Relaxed structures from a DFT study of the 180° domain wall on (10-10) in wurtzite Al0.917Mg0.056Ta0.028N

They can include metastable forms and reference structures, such as a clean host or a free molecule. Learned potentials proposed many of the starting structures, and made any amorphous part.

The alloy with the wall at one place (Al99Mg6N108Ta3), relaxed in r2SCAN+rVV10:
216
Lattice="9.9822 0 -0.008 0 9.3874 -0.0009 -0.0203 1.5639 24.4431" pbc="T T T"
N 2.802 2.144 0.902
Al 4.633 5.414 0.949
N 7.706 5.409 0.921
Al 9.646 5.387 0.944
N 2.764 5.5 0.899
N 7.732 8.511 0.925
Al 9.66 8.518 0.941
Al 4.664 2.246 0.951
Al 9.623 2.27 0.959
N 2.722 8.517 0.965
Al 4.634 8.504 0.969
N 7.72 2.249 1.088
N 0.255 0.687 1.83
Al 2.151 0.695 1.8
N 5.253 0.674 1.839
Al 7.133 0.665 1.766
N 0.136 3.837 1.829
Mg 2.165 3.819 1.798
N 5.236 3.836 1.827
Al 7.141 3.849 1.768
N 0.241 6.959 1.826
Al 2.14 6.954 1.812
N 5.252 6.959 1.832
Al 7.137 6.959 1.794
Al 4.604 0.645 3.609
N 7.757 0.611 3.614
N 2.721 0.693 3.642
Al 9.708 0.662 3.608
Al 4.601 3.878 3.617
N 7.741 3.9 3.64
Al 9.702 3.865 3.602
Al 4.632 6.945 3.621
Al 9.642 6.949 3.615
N 2.737 6.955 3.632
N 7.738 6.963 3.596
N 2.763 3.82 3.765
Ta 7.194 2.25 4.516
N 0.196 2.259 4.521
Al 2.142 2.265 4.54
N 5.239 2.258 4.513
N 0.255 5.403 4.533
Al 2.158 5.393 4.546
N 5.24 5.401 4.533
N 0.246 8.506 4.537
Al 2.153 8.503 4.539
N 5.233 8.502 4.512
Al 7.135 5.471 4.559
Al 7.128 8.448 4.555
N 2.683 2.232 6.35
N 7.793 2.16 6.32
N 2.717 5.415 6.348
Al 4.621 5.387 6.346
Al 9.633 5.411 6.324
N 7.769 5.497 6.282
N 2.736 8.514 6.337
Al 4.643 8.517 6.328
N 7.729 8.509 6.339
Al 9.627 8.505 6.328
Al 4.584 2.256 6.384
Al 9.708 2.254 6.352
N 5.265 0.696 7.101
N 0.222 0.675 7.234
Al 2.129 0.669 7.249
N 0.235 3.833 7.242
Al 2.162 3.841 7.232
N 5.093 3.819 7.232
Al 7.138 6.949 7.243
N 0.25 6.967 7.246
Al 2.147 6.958 7.236
N 5.229 6.954 7.238
Al 7.113 0.641 7.263
Mg 7.137 3.872 7.299
Mg 4.664 0.691 9.045
Al 9.625 0.685 9.03
N 2.711 3.833 9.049
Al 4.635 3.829 9.049
N 2.74 6.948 9.037
Al 9.621 6.942 9.023
N 2.609 0.682 9.054
N 7.709 0.688 9.062
Al 9.629 3.841 9.053
Al 4.657 6.942 9.05
N 7.729 6.944 9.054
N 7.783 3.832 9.2
N 0.222 2.243 9.933
Al 2.106 2.266 9.855
N 0.252 5.416 9.935
Al 2.14 5.395 9.929
Al 2.107 8.495 9.864
Al 7.131 2.281 9.964
N 5.269 2.365 10.005
N 5.224 5.386 9.953
Al 7.13 5.382 9.97
N 5.273 8.405 10.01
N 0.21 8.502 9.962
Al 7.127 8.495 9.95
N 2.76 2.321 11.7
Al 4.708 2.32 11.735
Al 9.598 2.308 11.698
N 2.756 5.394 11.733
Al 9.621 5.387 11.721
N 2.745 8.445 11.72
Al 4.696 8.457 11.736
Al 9.597 8.468 11.733
N 7.719 2.229 11.806
Al 4.65 5.384 11.753
N 7.725 5.408 11.79
N 7.718 8.526 11.792
N 0.253 3.826 12.497
Al 2.122 3.882 12.621
Al 2.14 6.885 12.641
N 0.232 6.95 12.634
N 0.286 10.079 12.621
Ta 2.254 10.09 12.629
Al 7.098 10.076 12.643
N 5.234 3.841 12.66
Al 7.16 3.833 12.655
N 5.202 6.937 12.667
Al 7.131 6.947 12.659
N 5.092 10.078 12.656
Mg 0.242 3.831 14.527
N 2.371 3.807 14.45
Al 5.293 3.832 14.534
N 7.241 3.821 14.549
Al 0.308 6.947 14.542
N 2.25 6.955 14.514
Al 5.298 6.95 14.541
N 7.206 6.961 14.541
N 7.2 10.072 14.519
Al 0.271 10.074 14.591
N 2.278 10.089 14.565
Al 5.295 10.069 14.552
N 4.729 2.247 15.416
Al 7.81 2.244 15.4
Al 2.839 2.327 15.43
Al 2.816 5.357 15.378
N 4.727 5.396 15.415
Al 7.821 5.406 15.403
N 4.714 8.514 15.42
Al 7.811 8.511 15.389
N 9.705 8.514 15.378
N 9.67 2.149 15.471
N 9.661 5.503 15.459
Al 2.832 8.468 15.454
N 2.188 5.288 17.129
Al 0.32 2.233 17.227
Al 5.331 2.206 17.183
N 2.231 2.254 17.215
N 7.21 2.257 17.222
Al 0.324 5.405 17.202
Al 5.341 5.449 17.179
N 7.227 5.374 17.222
Al 0.321 8.522 17.22
Al 5.338 8.505 17.221
N 7.243 8.528 17.194
N 2.178 8.619 17.154
Al 2.727 3.83 18.074
N 4.705 3.819 18.062
Al 7.847 3.821 18.058
N 9.724 3.814 18.122
Mg 2.785 6.948 18.123
N 4.846 6.955 18.121
Al 7.819 6.959 18.105
N 9.727 6.962 18.132
Al 2.802 10.072 18.1
N 4.725 10.079 18.116
Al 7.824 10.074 18.103
N 9.71 10.077 18.133
Al 0.324 3.825 19.934
N 2.275 3.824 19.924
Ta 5.252 3.825 19.929
N 7.204 3.821 19.916
Al 5.342 7.014 19.901
N 7.238 6.963 19.91
Al 5.323 10.019 19.904
Al 0.318 10.064 19.931
N 2.225 10.07 19.91
N 7.212 10.072 19.892
Al 0.323 6.965 19.951
N 2.182 6.963 20.051
Al 2.733 2.22 20.832
N 4.685 2.205 20.832
Al 7.843 2.189 20.844
N 9.732 2.261 20.817
N 4.689 5.437 20.834
N 9.727 5.372 20.828
Al 2.802 8.511 20.843
N 4.722 8.521 20.833
Al 7.812 8.52 20.829
N 9.698 8.528 20.83
Al 2.726 5.428 20.867
Al 7.849 5.454 20.853
N 7.163 2.137 22.543
N 7.168 5.5 22.55
N 2.226 2.239 22.612
Al 0.324 8.517 22.645
N 2.211 8.539 22.629
N 7.206 8.523 22.617
Al 5.328 2.216 22.704
Al 0.322 2.274 22.676
Al 0.326 5.37 22.689
N 2.232 5.383 22.658
Al 5.334 5.426 22.7
Al 5.318 8.519 22.654
Al 2.787 3.801 23.515
N 4.764 3.822 23.474
Mg 7.721 3.818 23.502
N 9.817 3.816 23.547
Al 2.792 6.979 23.509
N 4.723 6.968 23.497
Al 7.793 6.968 23.481
N 9.717 6.958 23.493
Al 2.779 10.076 23.526
N 4.702 10.065 23.524
Al 7.803 10.068 23.482
N 9.726 10.08 23.497

The alloy with the wall at one place (Al99Mg6N108Ta3), relaxed in r2SCAN+rVV10:
216
Lattice="9.9822 0 0.0072 0 9.3874 -0.001 0.017 1.5635 24.4458" pbc="T T T"
N 2.74 2.272 0.947
N 7.717 2.262 0.949
N 7.719 5.386 0.929
N 2.722 8.506 0.937
Al 4.684 8.53 0.948
N 7.582 8.516 0.904
Al 4.661 2.261 0.955
Al 9.648 2.253 0.977
N 2.719 5.392 0.989
Al 4.709 5.377 0.991
Al 9.646 5.385 0.995
Mg 9.698 8.525 0.96
Al 2.14 0.699 1.837
N 5.236 0.712 1.823
Al 7.136 0.684 1.791
N 0.238 3.823 1.828
N 5.254 3.823 1.819
Al 7.154 3.818 1.808
N 5.223 6.938 1.828
Al 7.148 6.969 1.79
N 0.292 0.804 1.9
Al 2.115 3.778 1.877
N 0.29 6.844 1.903
Al 2.121 6.995 1.881
N 2.792 0.587 3.586
Al 4.627 0.737 3.59
N 7.706 0.691 3.611
Al 9.627 0.735 3.642
Al 4.639 3.832 3.634
N 7.703 3.839 3.608
N 2.786 3.929 3.579
Al 4.625 6.906 3.608
N 7.727 6.946 3.612
Al 9.638 6.926 3.648
Al 9.615 3.815 3.655
N 2.747 6.959 3.666
Mg 2.147 2.259 4.549
N 5.228 2.261 4.543
Al 7.163 2.266 4.518
Al 2.138 5.379 4.527
N 5.242 5.398 4.545
Al 7.147 5.386 4.516
N 0.218 8.517 4.54
Al 2.111 8.527 4.481
N 5.27 8.507 4.487
Al 7.223 8.516 4.489
N 0.103 2.275 4.557
N 0.236 5.376 4.553
N 7.702 2.277 6.326
Al 9.619 2.275 6.347
Al 4.631 5.33 6.334
N 2.741 5.385 6.338
N 7.731 5.374 6.305
Al 9.638 5.37 6.349
N 7.677 8.517 6.333
Al 4.631 2.32 6.353
N 2.752 8.516 6.352
Ta 4.704 8.519 6.354
Al 9.63 8.522 6.352
N 2.786 2.262 6.478
N 0.235 0.692 7.226
Al 7.153 3.829 7.246
N 0.236 6.954 7.223
N 5.256 0.73 7.286
Al 7.214 0.74 7.259
Al 2.117 0.759 7.298
N 0.237 3.828 7.255
Al 2.142 3.816 7.266
N 5.253 3.838 7.257
Al 2.111 6.896 7.264
N 5.252 6.907 7.276
Al 7.223 6.906 7.251
N 7.775 0.808 8.984
N 2.752 3.846 9.049
N 7.735 3.831 9.038
N 7.78 6.832 8.979
N 2.735 6.937 9.024
N 2.727 0.69 9.07
Al 9.624 0.715 9.063
Al 4.634 3.825 9.071
Al 9.628 3.827 9.076
Al 9.63 6.93 9.067
Al 4.613 0.696 9.18
Al 4.62 6.952 9.165
N 0.231 2.266 9.911
Al 2.151 2.29 9.929
N 5.232 2.276 9.929
Al 7.166 2.274 9.903
N 0.254 5.382 9.936
Al 2.167 5.381 9.945
N 5.222 5.379 9.935
Al 7.153 5.377 9.905
N 0.191 8.518 9.905
Al 2.143 8.496 9.934
Mg 7.252 8.514 9.932
N 5.136 8.512 9.972
Al 0.359 2.279 11.807
Al 5.345 2.262 11.822
N 7.28 2.281 11.788
N 2.232 2.369 11.761
Al 0.36 5.379 11.823
N 2.276 5.387 11.826
Al 5.33 5.382 11.824
N 7.252 5.378 11.793
N 2.2 8.401 11.764
Al 0.332 8.502 11.811
Al 5.366 8.527 11.839
N 7.262 8.506 11.96
Al 7.853 6.92 12.633
Al 7.845 10.107 12.636
Al 2.855 3.823 12.674
N 4.757 3.825 12.691
Al 7.85 3.829 12.661
N 9.732 3.832 12.704
N 4.745 6.942 12.689
N 9.731 6.931 12.717
Al 2.847 6.951 12.662
Mg 2.831 10.076 12.662
N 4.863 10.097 12.684
N 9.746 10.089 12.708
Al 0.367 3.819 14.488
N 2.26 3.824 14.496
Al 5.342 3.814 14.486
N 7.248 3.833 14.462
Al 0.401 6.901 14.475
N 2.284 6.949 14.509
Al 5.27 6.916 14.481
N 7.222 6.864 14.478
Al 0.398 10.132 14.488
Al 5.282 10.127 14.467
N 7.243 10.162 14.504
N 2.234 10.075 14.63
Al 2.841 2.262 15.41
N 4.744 2.271 15.397
Al 7.848 2.341 15.424
N 9.743 2.272 15.406
Al 7.849 5.319 15.421
Al 2.854 5.368 15.403
N 4.757 5.362 15.386
N 9.747 5.383 15.401
Al 2.864 8.524 15.405
N 4.811 8.527 15.367
Ta 7.781 8.504 15.376
N 9.739 8.498 15.407
N 7.212 2.369 17.146
Al 0.377 2.255 17.208
N 2.282 2.283 17.213
Al 5.349 2.279 17.201
Al 0.366 5.372 17.199
N 2.255 5.372 17.199
Al 5.348 5.385 17.197
N 7.265 5.387 17.206
N 7.205 8.403 17.183
N 2.302 8.5 17.212
Al 5.269 8.5 17.215
Al 0.419 8.523 17.255
N 4.719 6.933 17.988
Al 2.863 3.824 18.101
N 4.757 3.833 18.118
Al 7.835 3.821 18.11
N 9.746 3.824 18.105
Al 2.868 6.927 18.087
Al 7.876 6.895 18.15
N 9.78 6.945 18.091
Al 2.848 10.099 18.098
N 4.774 10.086 18.111
N 9.872 10.076 18.098
Mg 7.83 10.127 18.159
Al 0.353 3.81 19.892
N 2.252 3.809 19.898
Al 5.353 3.812 19.921
N 7.263 3.82 19.925
Al 0.347 6.942 19.905
N 2.275 6.94 19.922
Mg 5.348 6.948 19.911
N 7.396 6.943 19.927
Al 0.365 10.093 19.894
N 2.27 10.099 19.908
Al 5.355 10.087 19.947
N 7.22 10.076 20.067
Al 2.886 5.347 20.742
Al 2.879 8.545 20.736
Al 2.87 2.261 20.796
N 4.755 2.267 20.826
Al 7.845 2.251 20.834
N 9.754 2.27 20.801
Al 7.863 5.383 20.802
N 9.775 5.368 20.825
Al 7.861 8.512 20.814
N 9.781 8.512 20.796
N 4.727 5.277 20.888
N 4.711 8.61 20.887
Al 0.348 2.251 22.597
N 2.258 2.262 22.61
Al 5.367 2.259 22.618
N 7.247 2.278 22.644
Al 0.303 5.339 22.608
N 2.242 5.314 22.602
Al 5.389 5.321 22.597
N 7.279 5.39 22.641
N 7.267 8.483 22.648
Al 0.292 8.56 22.58
N 2.239 8.578 22.595
Al 5.388 8.578 22.592
N 9.73 10.091 23.386
Al 2.869 3.759 23.516
N 4.78 3.814 23.524
Al 7.846 3.809 23.516
N 9.771 3.81 23.518
N 4.732 6.946 23.495
Al 7.878 6.949 23.5
N 9.873 6.948 23.522
Ta 2.762 6.952 23.503
Al 2.858 10.138 23.509
N 4.769 10.089 23.513
Al 7.846 10.088 23.501

The alloy with the wall at one place (Al99Mg6N108Ta3), relaxed in r2SCAN+rVV10:
216
Lattice="9.9822 0 0 0 9.3874 0 0.0347 1.5608 24.446" pbc="T T T"
N 2.738 2.273 0.945
N 7.718 5.386 0.933
N 2.72 8.507 0.936
Al 4.683 8.53 0.946
N 7.582 8.517 0.908
Al 4.66 2.262 0.953
N 7.716 2.263 0.953
Al 9.646 2.254 0.973
N 2.717 5.393 0.987
Al 4.709 5.377 0.989
Al 9.645 5.386 0.992
Mg 9.697 8.526 0.956
Al 2.139 0.7 1.835
N 5.235 0.713 1.82
Al 7.135 0.685 1.793
N 0.237 3.824 1.833
N 5.254 3.824 1.816
Al 7.154 3.819 1.812
N 5.222 6.938 1.825
Al 7.147 6.969 1.792
N 0.29 0.804 1.904
Al 2.113 3.779 1.874
N 0.287 6.845 1.907
Al 2.119 6.995 1.878
N 2.79 0.588 3.584
Al 4.627 0.739 3.587
N 7.703 0.692 3.615
Al 9.624 0.736 3.64
Al 4.639 3.833 3.631
N 7.702 3.84 3.615
N 2.785 3.929 3.575
Al 4.624 6.907 3.605
N 7.724 6.946 3.617
Al 9.635 6.927 3.646
Al 9.615 3.814 3.654
N 2.744 6.96 3.663
Mg 2.142 2.26 4.541
N 5.229 2.263 4.539
Al 7.161 2.266 4.521
Al 2.133 5.38 4.517
N 5.241 5.398 4.54
Al 7.144 5.387 4.518
N 0.21 8.518 4.547
Al 2.099 8.529 4.47
N 5.267 8.508 4.477
Al 7.219 8.517 4.492
N 0.101 2.274 4.564
N 0.233 5.378 4.558
N 7.711 2.274 6.336
Al 4.623 5.33 6.329
N 2.743 5.385 6.326
N 7.739 5.379 6.314
N 2.724 8.519 6.342
Ta 4.677 8.521 6.338
N 7.687 8.518 6.34
Al 4.626 2.324 6.35
Al 9.616 2.275 6.353
Al 9.635 5.37 6.353
Al 9.624 8.524 6.363
N 2.791 2.265 6.469
N 0.211 0.697 7.232
N 5.233 0.73 7.233
Al 7.23 0.737 7.247
N 0.225 3.826 7.235
Al 2.154 3.819 7.234
N 5.25 3.841 7.226
Al 7.168 3.83 7.228
Al 2.115 6.898 7.226
N 5.219 6.909 7.229
Al 7.235 6.911 7.236
N 0.211 6.953 7.22
Al 2.124 0.759 7.264
N 2.282 0.695 9.113
N 7.225 0.803 9.063
Al 0.349 3.826 9.129
N 2.264 3.848 9.097
Al 5.343 3.829 9.127
N 7.264 3.829 9.102
N 7.229 6.842 9.051
N 2.293 6.935 9.066
Al 0.354 6.964 9.141
Al 0.346 0.684 9.151
Al 5.368 0.723 9.189
Al 5.372 6.926 9.183
Al 2.839 2.284 9.979
N 4.739 2.28 9.987
Al 7.854 2.279 9.963
N 9.738 2.264 9.98
Al 2.843 5.387 9.985
N 4.737 5.378 9.997
Al 7.855 5.374 9.965
N 9.75 5.391 9.994
Al 2.835 8.501 9.988
N 4.77 8.514 9.98
Mg 7.833 8.515 9.988
N 9.846 8.513 9.992
N 2.217 2.37 11.722
N 2.245 8.406 11.741
Al 0.368 2.279 11.784
Al 5.355 2.266 11.795
N 7.27 2.281 11.77
Al 0.372 5.382 11.796
N 2.264 5.389 11.793
Al 5.343 5.377 11.798
N 7.248 5.38 11.77
Al 0.387 8.504 11.783
Al 5.362 8.527 11.831
N 7.234 8.505 11.935
Al 7.854 6.928 12.635
Al 7.842 10.101 12.638
Al 2.842 3.822 12.67
N 4.759 3.825 12.687
Al 7.847 3.83 12.671
N 9.738 3.834 12.695
Al 2.847 6.946 12.67
N 4.753 6.936 12.685
N 9.746 6.938 12.708
Mg 2.826 10.09 12.678
N 4.87 10.103 12.678
N 9.759 10.085 12.7
Al 0.364 3.82 14.483
N 2.26 3.823 14.492
Al 5.338 3.814 14.481
N 7.246 3.833 14.464
Al 0.399 6.901 14.471
N 2.284 6.949 14.509
Al 5.273 6.915 14.476
N 7.227 6.867 14.475
Al 0.395 10.133 14.486
Al 5.285 10.128 14.462
N 7.247 10.16 14.503
N 2.233 10.076 14.635
Al 2.842 2.263 15.412
N 4.744 2.271 15.396
Al 7.849 2.341 15.425
N 9.743 2.273 15.401
Al 7.85 5.32 15.422
Al 2.855 5.368 15.403
N 4.758 5.363 15.386
N 9.747 5.383 15.396
Al 2.866 8.524 15.406
N 4.813 8.528 15.365
Ta 7.784 8.504 15.382
N 9.74 8.498 15.405
N 7.212 2.368 17.146
Al 0.377 2.256 17.208
N 2.282 2.284 17.214
Al 5.349 2.279 17.2
Al 0.365 5.372 17.199
N 2.255 5.372 17.199
Al 5.348 5.385 17.196
N 7.265 5.388 17.207
N 7.204 8.403 17.187
N 2.303 8.5 17.213
Al 5.268 8.5 17.214
Al 0.42 8.523 17.257
N 4.718 6.933 17.988
Al 2.863 3.824 18.101
N 4.757 3.833 18.118
Al 7.835 3.821 18.11
N 9.746 3.824 18.1
Al 2.868 6.927 18.088
N 9.78 6.945 18.086
Al 2.848 10.099 18.098
N 4.774 10.086 18.111
N 9.872 10.077 18.093
Al 7.876 6.895 18.152
Mg 7.831 10.128 18.161
Al 0.353 3.81 19.893
N 2.252 3.809 19.898
Al 5.353 3.812 19.921
N 7.263 3.821 19.926
Al 0.347 6.942 19.906
N 2.275 6.94 19.923
Mg 5.348 6.949 19.911
N 7.396 6.944 19.929
Al 0.364 10.093 19.895
N 2.269 10.099 19.908
Al 5.355 10.088 19.947
N 7.219 10.077 20.069
Al 2.885 5.347 20.742
Al 2.879 8.546 20.736
Al 2.869 2.262 20.796
N 4.755 2.267 20.826
Al 7.844 2.251 20.835
N 9.754 2.27 20.796
Al 7.863 5.383 20.804
N 9.775 5.368 20.819
Al 7.86 8.513 20.815
N 9.78 8.512 20.79
N 4.727 5.278 20.888
N 4.711 8.61 20.887
Al 0.347 2.251 22.598
N 2.257 2.262 22.61
Al 5.366 2.259 22.618
N 7.246 2.279 22.646
Al 0.302 5.339 22.61
N 2.24 5.315 22.602
Al 5.388 5.321 22.597
N 7.279 5.391 22.643
Al 0.291 8.56 22.582
N 2.237 8.579 22.595
Al 5.387 8.578 22.592
N 7.267 8.484 22.65
N 9.729 10.091 23.381
Al 2.868 3.759 23.515
N 4.779 3.815 23.523
Al 7.846 3.809 23.519
N 9.77 3.81 23.514
N 4.731 6.946 23.494
Al 7.878 6.949 23.503
N 9.872 6.948 23.518
Ta 2.761 6.953 23.502
Al 2.857 10.139 23.508
N 4.768 10.089 23.513
Al 7.846 10.089 23.503

The alloy with the wall at one place (Al99Mg6N108Ta3), relaxed in r2SCAN+rVV10:
216
Lattice="9.9822 0 0 0 9.3874 0 0.0347 1.5608 24.446" pbc="T T T"
N 2.753 2.273 0.95
N 7.731 5.387 0.933
N 2.735 8.506 0.94
Al 4.697 8.53 0.949
N 7.595 8.517 0.908
Al 4.674 2.262 0.956
N 7.729 2.263 0.953
Al 9.66 2.254 0.975
N 2.731 5.393 0.992
Al 4.723 5.377 0.992
Al 9.658 5.386 0.993
Mg 9.711 8.526 0.958
Al 2.154 0.699 1.84
N 5.249 0.713 1.824
Al 7.15 0.685 1.795
N 0.251 3.824 1.834
N 5.267 3.824 1.819
Al 7.168 3.819 1.813
N 5.237 6.939 1.83
Al 7.162 6.969 1.795
N 0.305 0.805 1.905
Al 2.128 3.779 1.88
N 0.302 6.845 1.909
Al 2.134 6.996 1.884
N 2.806 0.587 3.589
Al 4.641 0.739 3.591
N 7.72 0.691 3.615
Al 9.641 0.736 3.641
Al 4.652 3.833 3.634
N 7.718 3.84 3.614
N 2.799 3.93 3.581
Al 4.638 6.906 3.609
N 7.741 6.946 3.617
Al 9.652 6.927 3.648
Al 9.629 3.815 3.655
N 2.76 6.96 3.668
N 5.244 2.262 4.542
Al 7.178 2.266 4.525
Al 2.151 5.38 4.53
N 5.257 5.398 4.544
Al 7.163 5.386 4.522
N 0.232 8.518 4.549
Al 2.126 8.528 4.486
N 5.284 8.508 4.489
Al 7.239 8.517 4.495
N 0.117 2.275 4.566
Mg 2.161 2.259 4.553
N 0.25 5.377 4.561
Al 4.646 2.323 6.349
N 7.719 2.277 6.333
Al 9.633 2.274 6.349
Al 4.644 5.33 6.329
N 2.754 5.387 6.338
N 7.747 5.375 6.312
N 7.693 8.518 6.338
Al 9.652 5.371 6.352
N 2.769 8.517 6.355
Ta 4.719 8.52 6.353
Al 9.644 8.524 6.354
N 2.802 2.262 6.479
N 0.249 0.691 7.245
N 0.248 6.958 7.236
N 5.277 0.736 7.277
Al 7.24 0.74 7.274
Al 2.132 0.761 7.308
N 0.253 3.826 7.265
Al 2.159 3.817 7.272
N 5.268 3.841 7.255
Al 7.171 3.829 7.256
Al 2.124 6.896 7.271
N 5.269 6.902 7.269
Al 7.244 6.907 7.262
N 7.799 0.802 9.003
N 7.749 3.83 9.046
N 2.756 3.851 9.05
N 7.792 6.843 8.994
N 2.735 6.933 9.026
N 2.731 0.694 9.075
Al 4.628 0.705 9.143
Al 9.657 0.71 9.082
Al 4.651 3.828 9.063
Al 9.652 3.825 9.077
Al 4.63 6.942 9.137
Al 9.651 6.941 9.077
N 5.262 2.273 9.937
Al 7.169 2.272 9.929
Al 7.164 5.38 9.933
N 5.152 8.515 9.933
N 0.269 2.271 9.97
Al 2.164 2.292 9.968
N 0.272 5.385 9.969
Al 2.161 5.381 9.972
N 5.249 5.381 9.961
N 0.236 8.514 9.975
Al 2.155 8.498 9.973
Mg 7.199 8.517 9.962
Al 4.652 2.295 11.746
N 7.742 2.273 11.738
N 2.81 2.381 11.692
N 7.761 5.387 11.74
N 2.786 8.4 11.704
Al 4.634 8.498 11.738
Al 9.652 2.247 11.787
N 2.763 5.385 11.768
Al 4.646 5.371 11.77
Al 9.657 5.389 11.774
Al 9.65 8.532 11.826
N 7.779 8.506 11.926
N 0.239 3.828 12.645
Al 2.174 3.825 12.622
N 5.267 3.831 12.629
Al 7.178 3.83 12.607
Al 2.191 6.945 12.621
N 5.24 6.936 12.627
Al 7.141 6.929 12.579
Mg 2.262 10.088 12.626
N 5.219 10.09 12.607
Al 7.156 10.101 12.585
N 0.266 6.937 12.66
N 0.156 10.098 12.693
Al 0.352 3.816 14.522
N 2.265 3.823 14.525
Al 5.348 3.816 14.507
N 7.277 3.834 14.49
Al 0.407 6.904 14.518
N 2.31 6.946 14.539
Al 5.249 6.916 14.493
N 7.234 6.867 14.502
Al 0.416 10.135 14.514
Al 5.231 10.124 14.479
N 7.206 10.163 14.517
N 2.277 10.08 14.665
Al 2.85 2.273 15.419
N 4.742 2.278 15.393
Al 7.856 2.333 15.418
N 9.743 2.266 15.416
Al 7.862 5.324 15.421
Al 2.864 5.363 15.403
N 4.758 5.36 15.384
N 9.748 5.386 15.406
Al 2.873 8.518 15.415
N 4.8 8.523 15.361
Ta 7.799 8.513 15.355
N 9.757 8.502 15.408
N 7.219 2.367 17.145
Al 0.385 2.255 17.221
N 2.29 2.285 17.224
Al 5.361 2.279 17.203
Al 0.376 5.372 17.211
N 2.264 5.372 17.205
Al 5.359 5.385 17.199
N 7.272 5.387 17.207
N 7.219 8.404 17.167
N 2.309 8.498 17.224
Al 5.285 8.5 17.21
Al 0.428 8.524 17.266
N 4.73 6.934 17.984
Al 2.871 3.825 18.107
N 4.766 3.833 18.118
Al 7.842 3.82 18.109
N 9.754 3.825 18.105
Al 2.878 6.927 18.091
Al 7.883 6.898 18.145
N 9.788 6.946 18.089
Al 2.857 10.098 18.101
N 4.785 10.084 18.108
N 9.88 10.076 18.099
Mg 7.838 10.124 18.156
Al 0.363 3.811 19.898
N 2.262 3.81 19.904
Al 5.363 3.812 19.922
N 7.273 3.821 19.926
Al 0.357 6.942 19.909
N 2.286 6.94 19.927
Mg 5.358 6.95 19.91
N 7.406 6.946 19.926
Al 0.375 10.093 19.9
N 2.28 10.1 19.913
Al 5.365 10.087 19.947
N 7.23 10.076 20.067
Al 2.896 5.348 20.746
Al 2.89 8.546 20.739
Al 2.88 2.261 20.799
N 4.766 2.267 20.826
Al 7.855 2.251 20.835
N 9.764 2.271 20.799
Al 7.873 5.385 20.802
N 9.785 5.369 20.822
Al 7.871 8.513 20.815
N 9.791 8.512 20.794
N 4.738 5.278 20.889
N 4.722 8.61 20.887
Al 0.359 2.251 22.601
N 2.269 2.262 22.614
Al 5.378 2.259 22.619
N 7.258 2.278 22.646
Al 0.314 5.34 22.613
N 2.253 5.315 22.606
Al 5.401 5.322 22.598
N 7.291 5.391 22.643
Al 0.303 8.56 22.585
N 2.25 8.579 22.599
Al 5.399 8.578 22.593
N 7.279 8.484 22.651
N 9.741 10.091 23.384
Al 2.88 3.759 23.519
N 4.792 3.815 23.525
Al 7.858 3.81 23.519
N 9.782 3.81 23.515
N 4.743 6.947 23.496
Al 7.89 6.949 23.504
N 9.884 6.948 23.52
Ta 2.773 6.953 23.506
Al 2.87 10.139 23.512
N 4.78 10.089 23.515
Al 7.858 10.089 23.505
